Relaxed structures from a DFT study of the Σ61 (650)[001] symmetric tilt grain boundary in fcc Ir

They can include metastable forms and reference structures, such as a clean host or a free molecule. Learned potentials proposed many of the starting structures, and made any amorphous part.

One form of the boundary (Ir194), relaxed in r2SCAN:
194
Lattice="7.69 0 0 -1.9225 15.0151 0 0 0 24.3666" pbc="T T T"
Ir 2.884 2.104 0.072
Ir 6.734 2.105 0.077
Ir 2.889 4.81 0.249
Ir 6.732 4.811 0.257
Ir -0.956 7.508 0.666
Ir 2.89 7.513 0.685
Ir -0.953 10.21 1.111
Ir 2.889 10.207 1.096
Ir -0.957 12.913 1.289
Ir 2.891 12.914 1.289
Ir 0.963 0.617 1.38
Ir 4.814 0.619 1.378
Ir 0.975 3.345 1.502
Ir 4.8 3.343 1.501
Ir 0.962 6.048 1.785
Ir 4.812 6.047 1.805
Ir 0.963 8.741 2.263
Ir 4.815 8.739 2.258
Ir 0.979 11.422 2.591
Ir 4.805 11.415 2.596
Ir 0.963 14.143 2.702
Ir 4.811 14.143 2.702
Ir 2.887 1.861 2.777
Ir 6.733 1.858 2.772
Ir 2.89 4.589 2.936
Ir 6.726 4.595 2.939
Ir 2.888 7.281 3.372
Ir 6.735 7.277 3.401
Ir -0.944 9.938 3.86
Ir 2.886 9.93 3.868
Ir -0.956 12.653 4.031
Ir 2.888 12.658 4.034
Ir 0.963 0.375 4.079
Ir 4.807 0.375 4.077
Ir 0.958 3.118 4.166
Ir 4.816 3.124 4.167
Ir 0.933 5.778 4.404
Ir 4.836 5.808 4.472
Ir 0.973 8.442 5.026
Ir 4.83 8.465 4.981
Ir 2.884 1.665 5.437
Ir 6.725 1.667 5.435
Ir 0.961 11.151 5.39
Ir 4.819 11.161 5.386
Ir 0.962 13.954 5.412
Ir 4.809 13.959 5.413
Ir 2.89 4.382 5.536
Ir 6.732 4.372 5.544
Ir 1.597 6.485 6.716
Ir 3.985 6.802 6.713
Ir -0.963 9.645 6.739
Ir 0.96 0.27 6.776
Ir 4.806 0.257 6.775
Ir 0.955 2.97 6.778
Ir 4.803 2.973 6.777
Ir 2.894 9.69 6.818
Ir -0.959 12.546 6.771
Ir 2.885 12.533 6.771
Ir 6.696 6.9 7.458
Ir 2.874 4.343 8.023
Ir 6.712 4.279 8.034
Ir 6.721 1.638 8.109
Ir 2.881 1.657 8.111
Ir 4.806 13.937 8.133
Ir 0.959 13.955 8.133
Ir 0.955 11.162 8.166
Ir 4.815 11.17 8.171
Ir 0.958 8.45 8.471
Ir 4.815 8.476 8.533
Ir 4.814 5.824 9.009
Ir 0.913 5.802 9.07
Ir 0.956 3.107 9.393
Ir 4.796 3.111 9.393
Ir 0.96 0.371 9.473
Ir 4.801 0.373 9.473
Ir -0.959 12.655 9.509
Ir 2.881 12.654 9.513
Ir 2.871 9.925 9.657
Ir -0.956 9.961 9.703
Ir 2.875 7.266 10.182
Ir 6.719 7.276 10.175
Ir 2.874 4.589 10.601
Ir 6.719 4.574 10.617
Ir 2.877 1.856 10.778
Ir 6.724 1.85 10.781
Ir 4.799 14.144 10.849
Ir 0.962 14.142 10.852
Ir 0.957 11.432 10.97
Ir 4.809 11.428 10.966
Ir 4.792 8.749 11.26
Ir 0.961 8.75 11.26
Ir 0.955 6.048 11.728
Ir 4.798 6.045 11.718
Ir 0.953 3.339 12.056
Ir 4.798 3.339 12.054
Ir 0.957 0.611 12.174
Ir 4.801 0.611 12.175
Ir -0.966 12.91 12.26
Ir 2.884 12.911 12.255
Ir -0.965 10.205 12.44
Ir 2.878 10.205 12.432
Ir 6.724 7.507 12.849
Ir 2.878 7.503 12.868
Ir 2.878 4.808 13.28
Ir 6.721 4.806 13.294
Ir 2.877 2.101 13.473
Ir 6.724 2.102 13.473
Ir 0.954 14.397 13.562
Ir 4.805 14.398 13.563
Ir 0.967 11.673 13.684
Ir 4.793 11.67 13.686
Ir 0.955 8.968 13.988
Ir 4.806 8.967 13.969
Ir 0.952 6.276 14.441
Ir 4.805 6.274 14.446
Ir 0.963 3.6 14.779
Ir 4.788 3.593 14.775
Ir 0.956 0.872 14.886
Ir 4.804 0.873 14.885
Ir -0.965 13.157 14.955
Ir 2.881 13.154 14.961
Ir -0.958 10.42 15.123
Ir 2.878 10.426 15.119
Ir -0.967 7.738 15.584
Ir 2.88 7.734 15.556
Ir 6.711 5.077 16.043
Ir 2.882 5.085 16.052
Ir 2.879 2.357 16.217
Ir 6.724 2.362 16.215
Ir 4.809 11.897 16.35
Ir 0.96 14.64 16.261
Ir 4.804 14.64 16.262
Ir 0.952 11.892 16.35
Ir 4.834 9.237 16.588
Ir 0.932 9.207 16.655
Ir 0.937 6.55 17.164
Ir 4.795 6.573 17.209
Ir 0.958 1.056 17.596
Ir 4.805 1.061 17.595
Ir 0.948 3.854 17.57
Ir 4.806 3.864 17.573
Ir -0.957 13.348 17.619
Ir 2.883 13.35 17.62
Ir -0.965 10.643 17.727
Ir 2.878 10.633 17.719
Ir 6.731 5.37 18.922
Ir 1.783 8.213 18.896
Ir 4.171 8.53 18.899
Ir 2.882 2.482 18.955
Ir 6.726 2.469 18.954
Ir 2.874 5.325 19.001
Ir 0.965 12.042 18.96
Ir 4.813 12.046 18.961
Ir 4.807 14.745 18.959
Ir 0.962 14.758 18.958
Ir -0.929 8.115 19.642
Ir -0.944 10.736 20.217
Ir 2.893 10.673 20.207
Ir 0.961 1.078 20.316
Ir 4.808 1.06 20.316
Ir 4.812 3.853 20.349
Ir -0.954 13.377 20.292
Ir 2.887 13.358 20.294
Ir 0.952 3.845 20.354
Ir 0.953 6.539 20.716
Ir 4.809 6.565 20.654
Ir 0.953 9.191 21.193
Ir 4.854 9.213 21.253
Ir 0.972 11.904 21.576
Ir 4.812 11.908 21.577
Ir 2.887 2.361 21.696
Ir 6.726 2.36 21.692
Ir 0.966 14.642 21.656
Ir 4.808 14.644 21.657
Ir 2.896 5.09 21.84
Ir 6.724 5.054 21.886
Ir -0.951 7.739 22.359
Ir 2.892 7.749 22.365
Ir -0.951 10.442 22.8
Ir 2.893 10.426 22.785
Ir 0.969 0.871 23.032
Ir 4.805 0.873 23.035
Ir -0.956 13.165 22.964
Ir 2.891 13.159 22.961
Ir 0.959 3.587 23.149
Ir 4.811 3.583 23.153
Ir 0.975 6.266 23.443
Ir 4.806 6.265 23.443
Ir 0.97 8.97 23.901
Ir 4.813 8.967 23.911
Ir 0.97 11.676 24.237
Ir 4.814 11.677 24.239
Ir 0.966 14.404 24.358
Ir 4.811 14.404 24.357

One form of the boundary (Ir196), relaxed in r2SCAN:
196
Lattice="7.69 0 0 -1.9225 15.0151 0 0 0 24.6105" pbc="T T T"
Ir 1.94 0.041 0.405
Ir 5.774 0.051 0.416
Ir 1.93 2.755 0.792
Ir 5.778 2.762 0.785
Ir 1.932 5.466 0.964
Ir 5.777 5.461 0.968
Ir 1.928 8.168 1.055
Ir 5.779 8.17 1.051
Ir 1.938 10.879 1.201
Ir 5.784 10.873 1.186
Ir 1.938 13.587 1.534
Ir 5.78 13.585 1.499
Ir 0.007 1.286 1.981
Ir 3.866 1.289 1.971
Ir 0.017 3.988 2.252
Ir 3.838 3.98 2.262
Ir 0.004 6.701 2.376
Ir 3.85 6.704 2.373
Ir 0.001 9.396 2.468
Ir 3.855 9.408 2.473
Ir 0.021 12.108 2.647
Ir 3.869 12.121 2.649
Ir 0.019 14.833 3.073
Ir 3.864 14.815 3.099
Ir 1.926 2.499 3.532
Ir 5.779 2.488 3.508
Ir 1.92 5.23 3.705
Ir 5.783 5.219 3.7
Ir 1.927 7.92 3.782
Ir 5.77 7.923 3.781
Ir 1.921 10.647 3.88
Ir 5.775 10.638 3.883
Ir 5.815 13.325 4.094
Ir 1.931 13.352 4.2
Ir 3.915 0.984 4.725
Ir -0.004 0.981 4.771
Ir 0.027 3.746 5.022
Ir 3.826 3.767 5.001
Ir -0.001 6.467 5.128
Ir 3.843 6.493 5.118
Ir 0.002 9.179 5.168
Ir 3.845 9.189 5.169
Ir 0.012 11.839 5.268
Ir 3.833 11.871 5.252
Ir 0.103 14.445 5.717
Ir 5.744 2.465 6.155
Ir 1.947 2.336 6.28
Ir 1.926 5.041 6.494
Ir 5.754 5.085 6.495
Ir 1.918 7.782 6.506
Ir 5.763 7.804 6.507
Ir 1.912 10.489 6.522
Ir 5.765 10.518 6.518
Ir 5.298 13.641 6.542
Ir 2.672 14.109 6.604
Ir 6.314 0.672 7.648
Ir 1.085 0.437 7.846
Ir -0.009 11.823 7.804
Ir 3.826 11.869 7.798
Ir -0.01 3.625 7.93
Ir 3.861 3.601 7.864
Ir -0.008 6.423 7.877
Ir 3.84 6.429 7.878
Ir -0.004 9.135 7.864
Ir 3.838 9.151 7.863
Ir 3.776 0.864 8.464
Ir 1.895 13.227 8.921
Ir 5.786 13.239 9.01
Ir 1.916 7.838 9.229
Ir 5.756 7.852 9.234
Ir 1.904 10.574 9.156
Ir 5.764 10.572 9.159
Ir 1.919 5.099 9.284
Ir 5.751 5.106 9.275
Ir 1.888 2.395 9.527
Ir 5.744 2.41 9.57
Ir 3.81 14.734 10.044
Ir 0.02 14.706 10.087
Ir -0.003 12.022 10.413
Ir 3.827 12.037 10.414
Ir 3.836 9.311 10.545
Ir -0.01 6.585 10.617
Ir 3.831 6.587 10.614
Ir -0.014 9.31 10.562
Ir -0.026 3.858 10.729
Ir 3.828 3.887 10.772
Ir -0.021 1.191 11.127
Ir 3.829 1.198 11.171
Ir 1.915 13.491 11.577
Ir 5.745 13.516 11.593
Ir 1.914 10.782 11.843
Ir 5.746 10.791 11.84
Ir 5.759 8.066 11.948
Ir 1.908 8.068 11.955
Ir 1.912 5.362 12.053
Ir 5.752 5.368 12.056
Ir 1.897 2.666 12.271
Ir 5.758 2.673 12.278
Ir -0.007 14.964 12.721
Ir 3.828 14.974 12.71
Ir -0.01 12.253 13.09
Ir 3.838 12.26 13.097
Ir 3.836 9.549 13.269
Ir -0.01 9.554 13.273
Ir -0.011 6.846 13.356
Ir 3.84 6.847 13.36
Ir -0.017 4.142 13.492
Ir 3.83 4.136 13.506
Ir -0.012 1.43 13.805
Ir 3.829 1.429 13.84
Ir 1.902 13.726 14.276
Ir 5.761 13.729 14.286
Ir 1.93 11.035 14.567
Ir 5.751 11.027 14.557
Ir 1.917 8.312 14.679
Ir 5.764 8.314 14.681
Ir 1.912 5.607 14.778
Ir 5.766 5.619 14.773
Ir 1.898 2.894 14.955
Ir 5.746 2.907 14.952
Ir 1.904 0.2 15.405
Ir 5.748 0.182 15.378
Ir -0.012 12.527 15.814
Ir 3.841 12.516 15.837
Ir -0.015 9.796 16.005
Ir 3.848 9.786 16.01
Ir -0.003 7.093 16.086
Ir 3.841 7.095 16.087
Ir -0.008 4.377 16.188
Ir 3.846 4.369 16.186
Ir -0.048 1.691 16.399
Ir 3.837 1.663 16.506
Ir 1.852 14.031 17.03
Ir 5.772 14.034 17.076
Ir 1.941 11.248 17.306
Ir 5.74 11.269 17.327
Ir 1.924 8.522 17.423
Ir 5.768 8.548 17.433
Ir 1.922 5.826 17.474
Ir 5.766 5.836 17.474
Ir 1.935 3.144 17.557
Ir 5.755 3.177 17.573
Ir 5.664 0.57 18.023
Ir 0.023 12.551 18.46
Ir 3.821 12.679 18.586
Ir 0.47 1.374 18.847
Ir 0.002 4.497 18.824
Ir 3.855 4.526 18.827
Ir 0.004 7.211 18.813
Ir 3.849 7.233 18.812
Ir 0.013 9.93 18.8
Ir 3.842 9.974 18.799
Ir 3.095 0.907 18.91
Ir -0.546 14.343 19.954
Ir 1.941 3.146 20.103
Ir 5.776 3.192 20.11
Ir 1.929 5.864 20.169
Ir 5.772 5.88 20.169
Ir 1.928 8.586 20.183
Ir 5.775 8.592 20.182
Ir 1.907 11.414 20.17
Ir 5.778 11.39 20.236
Ir 4.682 14.578 20.152
Ir 1.992 14.151 20.769
Ir 3.872 1.788 21.226
Ir -0.019 1.777 21.316
Ir 0.003 4.444 21.464
Ir 3.863 4.441 21.461
Ir 0.012 7.163 21.539
Ir 3.852 7.177 21.534
Ir 0.016 9.909 21.58
Ir 3.849 9.916 21.59
Ir 3.88 12.62 21.832
Ir 0.024 12.605 21.876
Ir 1.958 0.282 22.35
Ir 5.747 0.309 22.392
Ir 1.941 2.978 22.719
Ir 5.771 2.993 22.718
Ir 1.931 5.704 22.85
Ir 5.782 5.705 22.867
Ir 1.936 8.429 22.92
Ir 5.778 8.43 22.922
Ir 5.793 11.157 23.034
Ir 1.939 11.128 23.078
Ir 5.788 13.824 23.433
Ir 1.938 13.817 23.476
Ir 0.023 1.499 23.898
Ir 3.853 1.524 23.882
Ir 0.021 4.224 24.145
Ir 3.853 4.233 24.148
Ir 0.009 6.949 24.253
Ir 3.859 6.947 24.26
Ir 0.015 9.647 24.362
Ir 3.856 9.653 24.358
Ir 0.009 12.342 24.584
Ir 3.87 12.35 24.576

The cleaved cell (Ir194), relaxed in r2SCAN:
194
Lattice="7.69 0 0 -1.9225 15.0151 0 0 0 37.3666" pbc="T T F"
Ir 2.861 3.942 6.334
Ir 2.896 1.372 6.544
Ir 0.967 13.708 6.739
Ir 0.979 10.968 6.963
Ir 0.974 8.259 7.221
Ir 1.015 5.527 7.456
Ir 0.98 2.853 7.648
Ir 4.794 2.819 7.683
Ir 0.991 0.124 7.866
Ir 4.793 0.145 7.863
Ir -0.916 12.45 8.066
Ir 2.859 12.465 8.066
Ir -0.911 9.716 8.304
Ir 2.865 9.724 8.304
Ir 2.874 7.04 8.591
Ir 6.79 6.984 8.589
Ir 6.724 4.294 8.782
Ir 2.947 4.385 8.819
Ir 6.742 1.597 8.966
Ir 2.889 1.641 9.132
Ir 4.816 13.917 9.196
Ir 0.971 13.938 9.329
Ir 4.818 11.204 9.392
Ir 0.976 11.223 9.536
Ir 4.82 8.508 9.658
Ir 0.973 8.487 9.805
Ir 4.823 5.828 9.982
Ir 0.977 5.779 10.085
Ir 0.961 3.094 10.327
Ir 4.826 3.138 10.318
Ir 0.976 0.397 10.537
Ir 4.813 0.408 10.543
Ir -0.949 12.697 10.739
Ir 2.895 12.705 10.737
Ir -0.95 9.974 10.965
Ir 2.9 9.978 10.967
Ir 2.906 7.278 11.281
Ir 6.74 7.265 11.273
Ir 2.9 4.585 11.536
Ir 6.746 4.576 11.544
Ir 2.888 1.892 11.773
Ir 6.749 1.877 11.762
Ir 4.816 14.18 11.943
Ir 0.976 14.187 11.974
Ir 4.82 11.459 12.147
Ir 0.977 11.453 12.174
Ir 0.976 8.734 12.444
Ir 4.822 8.737 12.429
Ir 4.817 6.031 12.75
Ir 0.98 6.028 12.763
Ir 0.983 3.349 13.034
Ir 4.815 3.351 13.029
Ir 0.979 0.648 13.223
Ir 4.816 0.658 13.22
Ir -0.942 12.949 13.4
Ir 2.89 12.953 13.397
Ir -0.946 10.22 13.614
Ir 2.896 10.211 13.615
Ir -0.944 7.497 13.953
Ir 2.896 7.492 13.966
Ir 2.895 4.809 14.301
Ir 6.75 4.812 14.285
Ir 2.898 2.133 14.519
Ir 6.745 2.129 14.494
Ir 4.823 14.44 14.646
Ir 0.97 14.446 14.676
Ir 0.986 11.704 14.846
Ir 4.807 11.7 14.818
Ir 0.973 8.963 15.125
Ir 4.821 8.965 15.122
Ir 0.977 6.274 15.517
Ir 4.822 6.275 15.483
Ir 0.989 3.605 15.805
Ir 4.816 3.61 15.81
Ir 0.972 0.909 15.954
Ir 4.824 0.911 15.95
Ir -0.95 13.19 16.071
Ir 2.901 13.194 16.076
Ir -0.952 10.431 16.259
Ir 2.901 10.439 16.26
Ir -0.944 7.736 16.684
Ir 2.9 7.732 16.669
Ir 2.897 5.09 17.102
Ir 6.757 5.077 17.082
Ir 2.898 2.393 17.291
Ir 6.747 2.388 17.278
Ir 0.976 14.684 17.361
Ir 4.817 14.675 17.355
Ir 0.974 11.93 17.472
Ir 4.824 11.92 17.466
Ir 0.937 9.243 17.737
Ir 4.856 9.219 17.78
Ir 4.847 6.546 18.232
Ir 0.975 6.578 18.279
Ir 0.973 3.891 18.649
Ir 4.832 3.876 18.647
Ir 0.976 1.102 18.686
Ir 4.819 1.103 18.684
Ir -0.952 13.396 18.725
Ir 2.893 13.389 18.724
Ir -0.95 10.697 18.83
Ir 2.897 10.66 18.838
Ir 6.742 2.512 20.045
Ir 6.746 5.386 20.012
Ir 4.009 8.186 19.988
Ir 1.643 8.471 20.016
Ir 2.899 2.52 20.054
Ir 2.905 5.339 20.127
Ir 0.966 12.081 20.065
Ir 4.815 12.081 20.058
Ir 0.974 14.797 20.058
Ir 4.817 14.791 20.051
Ir -0.971 8.11 20.756
Ir 2.882 10.715 21.305
Ir -0.958 10.759 21.305
Ir 0.975 1.121 21.424
Ir 4.813 1.097 21.427
Ir -0.953 13.415 21.392
Ir 2.889 13.399 21.394
Ir 0.967 3.879 21.474
Ir 4.826 3.865 21.47
Ir 4.827 6.549 21.843
Ir 0.966 6.566 21.79
Ir 4.824 9.212 22.266
Ir 0.928 9.227 22.354
Ir 0.965 11.938 22.677
Ir 4.808 11.934 22.65
Ir 4.812 14.692 22.739
Ir 2.894 2.392 22.828
Ir 6.738 2.395 22.793
Ir 0.969 14.677 22.772
Ir 2.89 5.099 22.986
Ir 6.74 5.065 23.015
Ir -0.964 7.737 23.447
Ir 2.895 7.745 23.462
Ir 2.89 10.432 23.855
Ir -0.962 10.455 23.868
Ir -0.961 13.196 24.052
Ir 2.894 13.191 24.051
Ir 0.966 0.907 24.158
Ir 4.818 0.905 24.16
Ir 0.961 3.604 24.312
Ir 4.827 3.596 24.304
Ir 0.97 6.278 24.592
Ir 4.806 6.268 24.589
Ir 0.963 8.973 25.006
Ir 4.807 8.969 24.974
Ir 0.964 11.705 25.324
Ir 4.808 11.702 25.293
Ir 4.813 14.442 25.447
Ir 0.966 14.441 25.479
Ir 2.89 2.131 25.594
Ir 6.737 2.141 25.585
Ir 2.895 4.82 25.796
Ir 6.729 4.837 25.81
Ir -0.959 7.519 26.132
Ir 2.889 7.513 26.159
Ir -0.944 10.238 26.493
Ir 2.876 10.231 26.485
Ir -0.958 12.963 26.706
Ir 2.887 12.962 26.704
Ir 0.967 0.672 26.853
Ir 4.812 0.664 26.854
Ir 0.979 3.367 27.025
Ir 4.809 3.358 27.026
Ir 4.802 6.035 27.296
Ir 0.966 6.07 27.301
Ir 4.816 8.719 27.612
Ir 0.961 8.771 27.746
Ir 4.808 11.467 27.913
Ir 0.971 11.454 28.069
Ir 4.816 14.215 28.091
Ir 6.736 1.893 28.243
Ir 0.962 14.168 28.241
Ir 2.896 1.857 28.39
Ir 6.722 4.596 28.481
Ir 2.906 4.538 28.606
Ir 2.867 7.215 28.887
Ir -0.931 7.28 28.881
Ir 2.932 9.944 29.126
Ir -0.999 9.955 29.132
Ir -0.999 12.7 29.373
Ir 2.932 12.712 29.372
Ir 0.943 0.418 29.535
Ir 4.836 0.398 29.537
Ir 0.963 3.089 29.719
Ir 4.817 3.087 29.714
Ir 0.941 5.718 29.899
Ir 4.861 5.79 29.969
Ir 4.805 8.466 30.187
Ir 4.807 11.22 30.479
Ir 4.818 13.986 30.678
Ir 6.73 1.678 30.84
Ir 6.735 4.295 31.033

The cleaved cell (Ir194, net moment 4.8 μB), relaxed in r2SCAN:
194
Lattice="7.69 0 0 -1.9225 15.0151 0 0 0 37.3666" pbc="T T F"
Ir 0.973 5.465 6.913
Ir 4.82 2.794 7.13
Ir 0.976 2.867 7.103
Ir 0.976 0.171 7.304
Ir 4.821 0.163 7.315
Ir -0.95 12.443 7.503
Ir 2.901 12.478 7.501
Ir -0.943 9.726 7.74
Ir 2.893 9.713 7.739
Ir 2.851 6.99 7.998
Ir 6.788 6.987 7.998
Ir 2.945 4.313 8.168
Ir 6.695 4.311 8.165
Ir 2.884 1.595 8.378
Ir 6.756 1.59 8.376
Ir 0.966 13.905 8.565
Ir 4.831 13.912 8.571
Ir 0.984 11.202 8.767
Ir 4.816 11.186 8.769
Ir 4.823 8.453 9.008
Ir 0.976 8.503 9.05
Ir 4.82 5.798 9.35
Ir 0.977 5.792 9.443
Ir 0.973 3.093 9.706
Ir 4.82 3.118 9.688
Ir 0.975 0.395 9.904
Ir 4.817 0.402 9.908
Ir -0.949 12.696 10.092
Ir 2.899 12.704 10.088
Ir -0.946 9.978 10.321
Ir 2.897 9.979 10.322
Ir 6.735 7.275 10.65
Ir 2.902 7.277 10.653
Ir 2.902 4.582 10.929
Ir 6.738 4.583 10.926
Ir 2.892 1.883 11.149
Ir 6.748 1.884 11.151
Ir 0.976 14.182 11.335
Ir 4.817 14.181 11.338
Ir 0.975 11.45 11.533
Ir 4.818 11.454 11.53
Ir 0.973 8.732 11.803
Ir 4.822 8.727 11.796
Ir 0.973 6.027 12.12
Ir 4.82 6.019 12.125
Ir 0.974 3.337 12.389
Ir 4.82 3.337 12.387
Ir 0.975 0.634 12.572
Ir 4.819 0.646 12.568
Ir -0.946 12.934 12.74
Ir 2.895 12.938 12.737
Ir -0.948 10.211 12.957
Ir 2.897 10.204 12.957
Ir -0.948 7.488 13.308
Ir 2.898 7.488 13.317
Ir 2.894 4.802 13.642
Ir 6.748 4.805 13.653
Ir 2.899 2.122 13.865
Ir 6.741 2.122 13.865
Ir 0.97 14.434 14.019
Ir 4.823 14.437 14.019
Ir 0.985 11.699 14.19
Ir 4.807 11.697 14.186
Ir 0.972 8.96 14.472
Ir 4.822 8.967 14.484
Ir 0.977 6.27 14.887
Ir 4.821 6.272 14.85
Ir 0.986 3.604 15.175
Ir 4.815 3.607 15.186
Ir 0.973 0.91 15.321
Ir 4.821 0.912 15.32
Ir -0.948 13.187 15.434
Ir 2.896 13.192 15.437
Ir -0.953 10.43 15.618
Ir 2.897 10.431 15.618
Ir -0.947 7.729 16.041
Ir 2.9 7.725 16.029
Ir 2.897 5.079 16.446
Ir 6.756 5.067 16.448
Ir 2.896 2.376 16.636
Ir 6.745 2.376 16.634
Ir 0.974 14.668 16.708
Ir 4.817 14.665 16.709
Ir 0.972 11.919 16.821
Ir 4.822 11.911 16.822
Ir 0.936 9.242 17.09
Ir 4.853 9.219 17.132
Ir 4.843 6.54 17.591
Ir 0.979 6.568 17.628
Ir 0.976 3.889 18.022
Ir 4.828 3.875 18.019
Ir 0.975 1.099 18.05
Ir 4.816 1.098 18.05
Ir -0.953 13.391 18.085
Ir 2.893 13.385 18.085
Ir -0.949 10.682 18.189
Ir 2.896 10.654 18.196
Ir 6.745 5.394 19.342
Ir 4.025 8.189 19.349
Ir 2.897 2.517 19.402
Ir 6.743 2.504 19.404
Ir 1.659 8.421 19.361
Ir 0.967 12.078 19.42
Ir 4.814 12.078 19.42
Ir 0.973 14.793 19.413
Ir 4.816 14.786 19.411
Ir 2.905 5.341 19.486
Ir -0.968 8.11 20.11
Ir 2.886 10.709 20.661
Ir -0.962 10.758 20.664
Ir 0.972 1.109 20.786
Ir 4.817 1.09 20.789
Ir 0.965 3.864 20.843
Ir 4.827 3.855 20.838
Ir -0.955 13.41 20.752
Ir 2.891 13.392 20.754
Ir 4.84 6.542 21.203
Ir 0.956 6.554 21.157
Ir 4.827 9.202 21.63
Ir 0.931 9.222 21.678
Ir 0.968 11.934 22.018
Ir 4.808 11.925 22.019
Ir 0.97 14.681 22.116
Ir 4.812 14.683 22.117
Ir 2.894 2.395 22.177
Ir 6.74 2.391 22.167
Ir 2.889 5.099 22.324
Ir 6.741 5.057 22.398
Ir -0.957 7.739 22.815
Ir 2.89 7.745 22.826
Ir 2.886 10.433 23.212
Ir -0.958 10.454 23.225
Ir -0.957 13.197 23.405
Ir 2.89 13.19 23.406
Ir 0.972 0.903 23.512
Ir 4.81 0.905 23.512
Ir 0.971 3.592 23.672
Ir 4.816 3.594 23.669
Ir 0.976 6.261 23.94
Ir 4.805 6.26 23.95
Ir 4.807 8.964 24.342
Ir 0.972 8.958 24.353
Ir 0.966 11.692 24.67
Ir 4.809 11.693 24.67
Ir 0.966 14.431 24.836
Ir 4.813 14.428 24.835
Ir 2.892 2.119 24.975
Ir 6.735 2.12 24.973
Ir 2.89 4.806 25.174
Ir 6.736 4.808 25.182
Ir -0.957 7.491 25.5
Ir 2.89 7.492 25.52
Ir -0.956 10.215 25.857
Ir 2.889 10.212 25.854
Ir -0.954 12.946 26.065
Ir 2.887 12.947 26.065
Ir 0.964 0.658 26.223
Ir 4.815 0.657 26.22
Ir 0.971 3.363 26.406
Ir 4.812 3.364 26.408
Ir 0.965 6.051 26.658
Ir 4.815 6.053 26.664
Ir 0.959 8.747 27.002
Ir 4.817 8.748 26.994
Ir 0.968 11.464 27.305
Ir 4.811 11.463 27.305
Ir 0.967 14.188 27.492
Ir 4.813 14.189 27.49
Ir 2.889 1.879 27.649
Ir 6.734 1.878 27.651
Ir 2.89 4.581 27.891
Ir 6.735 4.584 27.887
Ir 2.891 7.25 28.251
Ir 6.735 7.254 28.272
Ir -0.952 9.947 28.606
Ir 2.891 9.952 28.599
Ir -0.952 12.686 28.837
Ir 2.894 12.688 28.828
Ir 0.968 0.373 28.986
Ir 4.812 0.373 28.985
Ir 0.967 3.074 29.196
Ir 4.814 3.074 29.197
Ir 0.968 5.77 29.358
Ir 4.812 5.77 29.36
Ir 0.974 8.468 29.593
Ir 4.807 8.471 29.589
Ir 0.971 11.208 29.879
Ir 4.812 11.204 29.879
Ir 0.969 13.969 30.086
Ir 4.813 13.97 30.085
Ir 2.892 1.649 30.25
Ir 6.738 1.649 30.252
Ir 2.89 4.286 30.453
Ir 6.735 4.284 30.452
